Relaxed structures from a DFT study of a free-standing (010) film of 5 cation layers cut from antipolar orthorhombic (Pbca) HfO2; indexed on a 10.0 × 5.2 × 5.0 Å cell, bare

They can include metastable forms, forms that only their symmetry keeps from distorting, and reference structures, such as a clean host or a free molecule. Many lattices were held, and may come from another functional. Learned potentials proposed many of the starting structures, and made any amorphous part.

A film (20 Hf and 40 O atoms), relaxed in r2SCAN+rVV10:
60
Lattice="5.0416 0 0 0 9.9764 0 0 0 26.5" pbc="T T F"
O 2.467 4.873 6.983
O 0.071 9.862 6.983
O 2.428 2.133 7.053
O 0.112 7.122 7.053
Hf 1.221 1.017 8.063
Hf 1.319 6.005 8.063
Hf 3.27 3.506 8.167
Hf 4.311 8.494 8.168
O 4.719 2.159 8.751
O 2.862 7.147 8.751
O 4.933 4.794 9.135
O 2.649 9.783 9.135
O 2.398 4.822 9.558
O 0.142 9.811 9.558
O 2.19 2.34 9.734
O 0.35 7.329 9.734
Hf 3.817 1.131 10.388
Hf 3.766 6.118 10.388
Hf 1.187 3.822 10.847
Hf 1.355 8.811 10.846
O 4.437 2.869 11.324
O 3.146 7.857 11.324
O 0.029 0.219 11.945
O 2.548 0.269 11.929
O 2.513 5.207 11.945
O 5.035 5.257 11.929
O 1.899 2.866 12.544
O 0.642 7.854 12.544
Hf 3.789 3.846 13.048
Hf 3.794 8.834 13.048
Hf 1.238 1.151 13.418
Hf 1.304 6.14 13.418
O 4.415 2.1 13.915
O 3.17 7.088 13.915
O 0.084 4.727 14.429
O 2.459 9.715 14.43
O 2.598 4.764 14.641
O 4.986 9.752 14.64
O 1.945 2.11 15.176
O 0.598 7.099 15.176
Hf 3.758 1.152 15.677
Hf 3.827 6.14 15.677
Hf 1.379 3.848 16.055
Hf 1.165 8.836 16.054
O 4.641 2.796 16.569
O 2.944 7.783 16.569
O 2.439 0.204 17.015
O 0.105 5.193 17.015
O 4.947 0.188 17.2
O 2.639 5.176 17.201
O 2.158 2.903 17.902
O 0.386 7.892 17.901
Hf 4.096 3.785 18.325
Hf 3.49 8.773 18.325
Hf 1.255 1.217 18.489
Hf 1.29 6.206 18.488
O 4.732 2.171 19.244
O 2.855 7.159 19.244
O 2.393 0.017 19.517
O 0.152 5.006 19.517

A film (20 Hf and 40 O atoms), relaxed in r2SCAN+rVV10:
60
Lattice="5.0416 0 0 0 9.9764 0 0 0 26.5" pbc="T T F"
O 2.455 4.862 6.991
O 0.056 9.851 6.992
O 2.411 2.122 7.063
O 0.102 7.11 7.064
Hf 1.205 1.005 8.075
Hf 1.307 5.993 8.075
Hf 3.253 3.494 8.177
Hf 4.301 8.482 8.178
O 4.701 2.147 8.762
O 2.853 7.135 8.762
O 4.92 4.784 9.155
O 2.635 9.772 9.154
O 2.384 4.807 9.563
O 0.129 9.795 9.564
O 2.167 2.327 9.745
O 0.345 7.316 9.745
Hf 3.804 1.124 10.397
Hf 3.75 6.112 10.397
Hf 1.159 3.813 10.853
Hf 1.354 8.801 10.853
O 4.402 2.866 11.331
O 3.152 7.854 11.332
O 0.025 0.232 11.931
O 2.489 5.22 11.931
O 2.544 0.252 11.981
O 5.011 5.24 11.981
O 1.868 2.859 12.54
O 0.646 7.847 12.54
Hf 3.736 3.851 13.061
Hf 3.819 8.839 13.061
Hf 1.215 1.134 13.439
Hf 1.299 6.122 13.439
O 4.389 2.126 13.96
O 3.166 7.114 13.96
O 0.024 4.733 14.519
O 2.49 9.721 14.519
O 2.545 4.753 14.57
O 5.009 9.742 14.57
O 1.882 2.119 15.169
O 0.631 7.107 15.169
Hf 3.68 1.171 15.647
Hf 3.875 6.16 15.648
Hf 1.284 3.861 16.103
Hf 1.229 8.849 16.103
O 4.688 2.657 16.755
O 2.867 7.646 16.755
O 4.905 0.178 16.937
O 2.65 5.166 16.937
O 2.399 0.2 17.346
O 0.114 5.188 17.345
O 2.181 2.838 17.738
O 0.332 7.826 17.738
Hf 0.732 1.491 18.323
Hf 1.781 6.479 18.323
Hf 3.726 3.98 18.425
Hf 3.829 8.968 18.426
O 4.931 2.862 19.437
O 2.622 7.851 19.437
O 4.978 0.121 19.509
O 2.579 5.11 19.509

A film (20 Hf and 40 O atoms), relaxed in r2SCAN+rVV10:
60
Lattice="5.0416 0 0 0 9.9764 0 0 0 26.6" pbc="T T F"
O 4.905 4.973 7.015
O 2.653 9.961 7.015
O 2.196 2.822 7.3
O 0.321 7.81 7.3
Hf 3.772 3.77 8.046
Hf 3.787 8.758 8.046
Hf 1.559 1.206 8.211
Hf 0.958 6.195 8.211
O 4.664 2.076 8.626
O 2.895 7.065 8.625
O 2.425 4.797 9.351
O 0.093 9.785 9.351
O 4.958 4.776 9.515
O 2.602 9.764 9.515
O 2.11 2.189 9.971
O 0.409 7.177 9.971
Hf 3.878 1.128 10.492
Hf 3.682 6.117 10.492
Hf 1.238 3.838 10.862
Hf 1.281 8.826 10.862
O 4.472 2.868 11.36
O 3.088 7.856 11.36
O 0.052 0.207 11.924
O 2.467 5.195 11.924
O 2.58 0.261 12.068
O 4.98 5.249 12.069
O 1.903 2.885 12.641
O 0.616 7.873 12.64
Hf 3.788 3.819 13.116
Hf 3.773 8.807 13.116
Hf 1.268 1.147 13.484
Hf 1.252 6.135 13.484
O 4.424 2.082 13.96
O 3.137 7.07 13.96
O 0.06 4.705 14.532
O 2.46 9.693 14.532
O 2.573 4.759 14.677
O 4.988 9.747 14.677
O 1.952 2.098 15.24
O 0.568 7.086 15.241
Hf 3.759 1.128 15.738
Hf 3.802 6.116 15.738
Hf 1.358 3.837 16.108
Hf 1.162 8.826 16.108
O 4.632 2.777 16.63
O 2.929 7.765 16.63
O 2.438 0.19 17.086
O 0.082 5.179 17.086
O 4.947 0.169 17.249
O 2.615 5.157 17.25
O 2.145 2.89 17.975
O 0.375 7.879 17.974
Hf 4.082 3.76 18.389
Hf 3.48 8.749 18.389
Hf 1.252 1.197 18.554
Hf 1.268 6.186 18.554
O 4.72 2.145 19.302
O 2.842 7.134 19.301
O 0.134 4.983 19.585
O 2.387 9.971 19.585
